Relaxed structures from a DFT study of HCl adsorbed on α-quartz SiO2(0001) with 9.7 geminal silanols per nm²

They can include metastable forms and reference structures, such as a clean host or a free molecule. Learned potentials proposed many of the starting structures, and made any amorphous part.

A slab (ClH29O84Si35), relaxed in r2SCAN+rVV10 with the first 56 atoms held:
149
Lattice="12.8783 0 0 -6.4392 11.153 0 0 0 26" pbc="T T F"
O 4.898 0.035 5
H 0.004 0.703 5.009
O 0.299 1.628 5
H 8.283 2.296 5.009
O 8.578 3.221 5
H 3.683 3.89 5.009
O 3.978 4.815 5
H -0.916 5.483 5.009
O -0.621 6.408 5
H 7.363 7.076 5.009
O 7.658 8.001 5
H 2.764 8.669 5.009
O 3.058 9.595 5
H -1.836 10.263 5.009
H 6.634 0.006 5.192
H 2.035 1.599 5.192
H 10.314 3.192 5.192
H 5.714 4.786 5.192
H 1.115 6.379 5.192
H -3.485 7.972 5.192
H 4.794 9.565 5.192
O 7.541 0.274 5.441
O 2.942 1.867 5.441
O -1.658 3.46 5.441
O 6.621 5.053 5.441
O 2.022 6.647 5.441
O -2.578 8.24 5.441
O 5.701 9.833 5.441
Si 4.106 0.968 6.098
Si -0.493 2.562 6.098
Si 7.786 4.155 6.098
Si 3.187 5.748 6.098
Si -1.413 7.341 6.098
Si 6.866 8.935 6.098
Si 2.267 10.528 6.098
O 9.677 0.513 6.697
O 5.077 2.107 6.697
O 0.478 3.7 6.697
O 8.757 5.293 6.697
O 4.157 6.887 6.697
O -0.442 8.48 6.697
O -5.042 10.073 6.697
O -0.869 1.538 7.291
O 7.41 3.131 7.291
O 2.81 4.724 7.291
O -1.789 6.317 7.291
O 6.49 7.911 7.291
O 1.891 9.504 7.291
O -2.709 11.097 7.291
Si 10.744 0.739 7.89
Si 6.144 2.333 7.89
Si 1.545 3.926 7.89
Si -3.054 5.519 7.89
Si 5.224 7.113 7.89
Si 0.625 8.706 7.89
Si -3.974 10.299 7.89
O 6.612 0.913 8.484
O 2.026 2.512 8.493
O 10.322 4.095 8.456
O 5.686 5.692 8.495
O 1.103 7.298 8.511
O -3.51 8.874 8.481
O 4.777 10.47 8.478
O 10.052 1.567 9.087
O 5.467 3.165 9.099
O 0.862 4.765 9.089
O 9.15 6.344 9.1
O 4.543 7.946 9.095
O -0.064 9.551 9.09
O -4.639 11.14 9.1
Si 1.757 1.481 9.708
Si 10.012 3.07 9.663
Si 5.412 4.658 9.707
Si 0.826 6.251 9.713
Si -3.776 7.842 9.696
Si 4.504 9.441 9.692
Si -0.095 11.043 9.705
O 8.546 3.317 10.282
O 4.913 0.13 10.417
O 0.294 1.689 10.366
O 3.957 4.847 10.383
O -0.631 6.46 10.379
O 7.641 8.032 10.359
O 3.055 9.648 10.374
O 7.499 0.129 10.811
O 2.889 1.725 10.841
O -1.753 3.285 10.811
O 6.543 4.897 10.839
O -2.634 8.089 10.812
O 5.652 9.683 10.803
O 1.959 6.458 10.851
Si 7.871 4.215 11.442
Si 4.187 1.055 11.531
Si -0.444 2.62 11.462
Si 3.248 5.754 11.519
Si -1.339 7.405 11.485
Si 6.942 8.984 11.464
Si 2.351 10.594 11.48
O 9.86 0.534 11.984
O 0.589 3.755 11.953
O 8.933 5.311 11.96
O 4.318 6.835 12.048
O -0.263 8.495 11.989
O -4.845 10.061 11.953
O 5.225 2.153 12.097
O 7.494 3.311 12.721
O 3.706 0.205 12.819
O -0.86 1.789 12.785
O 2.783 4.887 12.809
O -1.803 6.584 12.796
O 6.476 8.171 12.778
O 1.897 9.769 12.792
Si 10.772 0.883 13.279
Si 6.252 2.469 13.316
Si 1.457 4.091 13.274
Si -3.054 5.672 13.268
Si 5.254 7.25 13.305
Si 0.653 8.856 13.279
Si -3.978 10.434 13.273
O 6.947 1.185 14.007
H 1.595 1.856 14.023
O -2.308 4.425 13.981
O 6.045 6.045 14.034
O 1.402 7.615 13.992
O -3.249 9.197 14.014
O 5.075 10.778 13.976
O 1.955 2.773 14.08
O 1.476 0.172 14.231
H 6.53 0.313 14.171
H 10.166 3.557 14.178
O 0.58 5.074 14.24
H 5.698 5.149 14.236
H 0.983 6.747 14.174
H -3.651 8.323 14.186
H 4.664 9.911 14.175
H -5.907 11.073 14.237
H 8.909 1.562 14.314
O 9.859 1.774 14.3
H -0.371 4.868 14.291
H 7.934 6.368 14.265
O 8.892 6.563 14.27
H 3.375 7.964 14.294
O 4.329 8.159 14.303
H -1.225 9.561 14.296
O -0.271 9.754 14.288
O 5.54 3.463 14.393
H 5.002 3.095 15.119
H 2.786 2.622 15.459
Cl 3.569 2.378 16.513

A slab (ClH29O84Si35), relaxed in r2SCAN+rVV10 with the first 56 atoms held:
149
Lattice="12.8783 0 0 -6.4392 11.153 0 0 0 26" pbc="T T F"
O 4.898 0.035 5
H 0.004 0.703 5.009
O 0.299 1.628 5
H 8.283 2.296 5.009
O 8.578 3.221 5
H 3.683 3.89 5.009
O 3.978 4.815 5
H -0.916 5.483 5.009
O -0.621 6.408 5
H 7.363 7.076 5.009
O 7.658 8.001 5
H 2.764 8.669 5.009
O 3.058 9.595 5
H -1.836 10.263 5.009
H 6.634 0.006 5.192
H 2.035 1.599 5.192
H 10.314 3.192 5.192
H 5.714 4.786 5.192
H 1.115 6.379 5.192
H -3.485 7.972 5.192
H 4.794 9.565 5.192
O 7.541 0.274 5.441
O 2.942 1.867 5.441
O -1.658 3.46 5.441
O 6.621 5.053 5.441
O 2.022 6.647 5.441
O -2.578 8.24 5.441
O 5.701 9.833 5.441
Si 4.106 0.968 6.098
Si -0.493 2.562 6.098
Si 7.786 4.155 6.098
Si 3.187 5.748 6.098
Si -1.413 7.341 6.098
Si 6.866 8.935 6.098
Si 2.267 10.528 6.098
O 9.677 0.513 6.697
O 5.077 2.107 6.697
O 0.478 3.7 6.697
O 8.757 5.293 6.697
O 4.157 6.887 6.697
O -0.442 8.48 6.697
O -5.042 10.073 6.697
O -0.869 1.538 7.291
O 7.41 3.131 7.291
O 2.81 4.724 7.291
O -1.789 6.317 7.291
O 6.49 7.911 7.291
O 1.891 9.504 7.291
O -2.709 11.097 7.291
Si 10.744 0.739 7.89
Si 6.144 2.333 7.89
Si 1.545 3.926 7.89
Si -3.054 5.519 7.89
Si 5.224 7.113 7.89
Si 0.625 8.706 7.89
Si -3.974 10.299 7.89
O 6.617 0.912 8.482
O 2.02 2.507 8.485
O 10.3 4.101 8.487
O 5.697 5.692 8.484
O 1.097 7.286 8.486
O -3.502 8.88 8.486
O 4.778 10.473 8.486
O 10.068 1.576 9.096
O 5.463 3.165 9.094
O 0.866 4.76 9.096
O 9.143 6.356 9.094
O 4.547 7.948 9.096
O -0.058 9.539 9.093
O -4.65 11.136 9.097
Si 1.752 1.478 9.701
Si 10.031 3.07 9.701
Si 5.421 4.66 9.695
Si 0.825 6.254 9.7
Si -3.772 7.849 9.701
Si 4.507 9.441 9.7
Si -0.1 11.033 9.693
O 4.886 0.089 10.365
O 0.302 1.692 10.379
O 8.576 3.281 10.372
O 3.966 4.867 10.363
O -0.628 6.46 10.375
O 7.656 8.064 10.38
O 3.052 9.65 10.371
O 7.478 0.114 10.817
O 2.895 1.718 10.82
O -1.707 3.306 10.823
O 6.559 4.892 10.82
O 1.965 6.49 10.821
O -2.628 8.084 10.819
O 5.647 9.679 10.822
Si 4.191 1.029 11.484
Si -0.411 2.622 11.494
Si 7.864 4.221 11.479
Si 3.266 5.806 11.479
Si -1.333 7.399 11.488
Si 6.945 8.999 11.492
Si 2.337 10.587 11.478
O 9.834 0.541 11.982
O 5.273 2.113 11.988
O 0.65 3.711 12.025
O 8.922 5.33 11.977
O 4.339 6.899 11.978
O -0.261 8.49 11.994
O -4.871 10.097 12.006
O 3.745 0.196 12.793
O -0.872 1.771 12.788
O 7.429 3.387 12.796
O 2.826 4.974 12.792
O -1.786 6.568 12.798
O 6.494 8.161 12.798
O 1.899 9.758 12.794
Si 10.771 0.85 13.265
Si 6.184 2.474 13.281
Si 1.585 4.07 13.301
Si -3.045 5.673 13.274
Si 5.246 7.249 13.277
Si 0.652 8.851 13.285
Si -3.943 10.448 13.29
O 6.935 1.227 13.991
O 2.336 2.82 14
O -2.332 4.404 13.98
O 5.989 5.998 13.983
O 1.398 7.607 13.999
O -3.199 9.192 13.987
O 5.063 10.742 13.957
H 10.114 3.549 14.147
H 6.522 0.36 14.182
H 1.918 1.963 14.22
H 5.581 5.132 14.179
H 0.996 6.734 14.19
H -3.612 8.326 14.182
H 4.65 9.877 14.157
O 1.602 0.199 14.317
H 8.892 1.527 14.306
O 9.85 1.717 14.323
H 4.303 3.164 14.287
O 5.257 3.363 14.293
O 0.697 4.994 14.318
H 7.963 6.379 14.284
O 8.916 6.574 14.286
H 3.362 7.94 14.28
O 4.316 8.137 14.288
H -1.223 9.56 14.287
O -0.268 9.755 14.291
H 0.649 0.014 14.356
H -0.231 4.735 14.434
H 11.146 2.051 15.848
Cl -0.549 2.313 16.295

A slab (ClH29O84Si35), relaxed in r2SCAN+rVV10 with the first 56 atoms held:
149
Lattice="12.8783 0 0 -6.4392 11.153 0 0 0 26" pbc="T T F"
O 4.898 0.035 5
H 0.004 0.703 5.009
O 0.299 1.628 5
H 8.283 2.296 5.009
O 8.578 3.221 5
H 3.683 3.89 5.009
O 3.978 4.815 5
H -0.916 5.483 5.009
O -0.621 6.408 5
H 7.363 7.076 5.009
O 7.658 8.001 5
H 2.764 8.669 5.009
O 3.058 9.595 5
H -1.836 10.263 5.009
H 6.634 0.006 5.192
H 2.035 1.599 5.192
H 10.314 3.192 5.192
H 5.714 4.786 5.192
H 1.115 6.379 5.192
H -3.485 7.972 5.192
H 4.794 9.565 5.192
O 7.541 0.274 5.441
O 2.942 1.867 5.441
O -1.658 3.46 5.441
O 6.621 5.053 5.441
O 2.022 6.647 5.441
O -2.578 8.24 5.441
O 5.701 9.833 5.441
Si 4.106 0.968 6.098
Si -0.493 2.562 6.098
Si 7.786 4.155 6.098
Si 3.187 5.748 6.098
Si -1.413 7.341 6.098
Si 6.866 8.935 6.098
Si 2.267 10.528 6.098
O 9.677 0.513 6.697
O 5.077 2.107 6.697
O 0.478 3.7 6.697
O 8.757 5.293 6.697
O 4.157 6.887 6.697
O -0.442 8.48 6.697
O -5.042 10.073 6.697
O -0.869 1.538 7.291
O 7.41 3.131 7.291
O 2.81 4.724 7.291
O -1.789 6.317 7.291
O 6.49 7.911 7.291
O 1.891 9.504 7.291
O -2.709 11.097 7.291
Si 10.744 0.739 7.89
Si 6.144 2.333 7.89
Si 1.545 3.926 7.89
Si -3.054 5.519 7.89
Si 5.224 7.113 7.89
Si 0.625 8.706 7.89
Si -3.974 10.299 7.89
O 6.62 0.914 8.485
O 2.021 2.508 8.486
O 10.297 4.098 8.483
O 5.696 5.693 8.486
O 1.097 7.287 8.486
O -3.501 8.88 8.486
O 4.778 10.471 8.482
O 10.063 1.571 9.094
O 5.465 3.167 9.096
O 0.864 4.763 9.094
O 9.147 6.354 9.096
O 4.541 7.945 9.093
O -0.051 9.543 9.097
O -4.65 11.136 9.096
Si 1.752 1.477 9.701
Si 10.02 3.066 9.695
Si 5.424 4.661 9.699
Si 0.827 6.256 9.701
Si -3.772 7.848 9.699
Si 4.499 9.44 9.694
Si -0.088 11.038 9.701
O 4.901 0.099 10.378
O 0.297 1.688 10.372
O 8.565 3.274 10.363
O 3.972 4.867 10.375
O -0.623 6.471 10.379
O 7.652 8.056 10.37
O 3.047 9.649 10.366
O 7.494 0.124 10.82
O 2.893 1.713 10.822
O -1.721 3.298 10.82
O 6.565 4.897 10.821
O 1.971 6.491 10.819
O -2.633 8.085 10.822
O 5.638 9.673 10.817
Si 4.188 1.029 11.493
Si -0.415 2.628 11.479
Si 7.865 4.213 11.479
Si 3.266 5.806 11.487
Si -1.334 7.407 11.492
Si 6.937 8.993 11.477
Si 2.351 10.589 11.484
O 9.872 0.52 11.988
O 5.249 2.118 12.023
O 0.643 3.737 11.976
O 8.939 5.306 11.978
O 4.339 6.898 11.994
O -0.272 8.505 12.006
O -4.883 10.101 11.981
O 3.727 0.178 12.788
O -0.849 1.793 12.796
O 7.426 3.38 12.791
O 2.814 4.975 12.798
O -1.785 6.567 12.798
O 6.499 8.165 12.794
O 1.904 9.757 12.794
Si 10.783 0.881 13.281
Si 6.184 2.477 13.3
Si 1.555 4.08 13.274
Si -3.032 5.656 13.276
Si 5.252 7.257 13.285
Si 0.656 8.855 13.29
Si -3.946 10.409 13.264
O 6.934 1.227 14
O 2.269 2.81 13.977
O -2.288 4.404 13.982
O 5.998 6.013 13.998
O 1.4 7.598 13.986
O -3.215 9.15 13.957
O 5.096 10.786 13.989
H 1.836 1.956 14.144
H 6.516 0.371 14.221
H 10.181 3.538 14.179
H 5.596 5.141 14.19
H 0.988 6.734 14.182
H -3.628 8.285 14.158
H 4.683 9.92 14.181
O 1.571 0.123 14.322
H 8.903 1.571 14.288
O 9.857 1.769 14.294
O 5.296 3.401 14.316
H -0.316 4.784 14.284
O 0.638 4.979 14.287
H 7.962 6.346 14.28
O 8.917 6.543 14.289
H 3.377 7.966 14.288
O 4.332 8.161 14.291
O -0.239 9.757 14.317
H -5.826 11.086 14.304
H 4.367 3.142 14.431
H -1.192 9.572 14.355
H 2.858 0.463 15.845
Cl 4.037 0.735 16.299
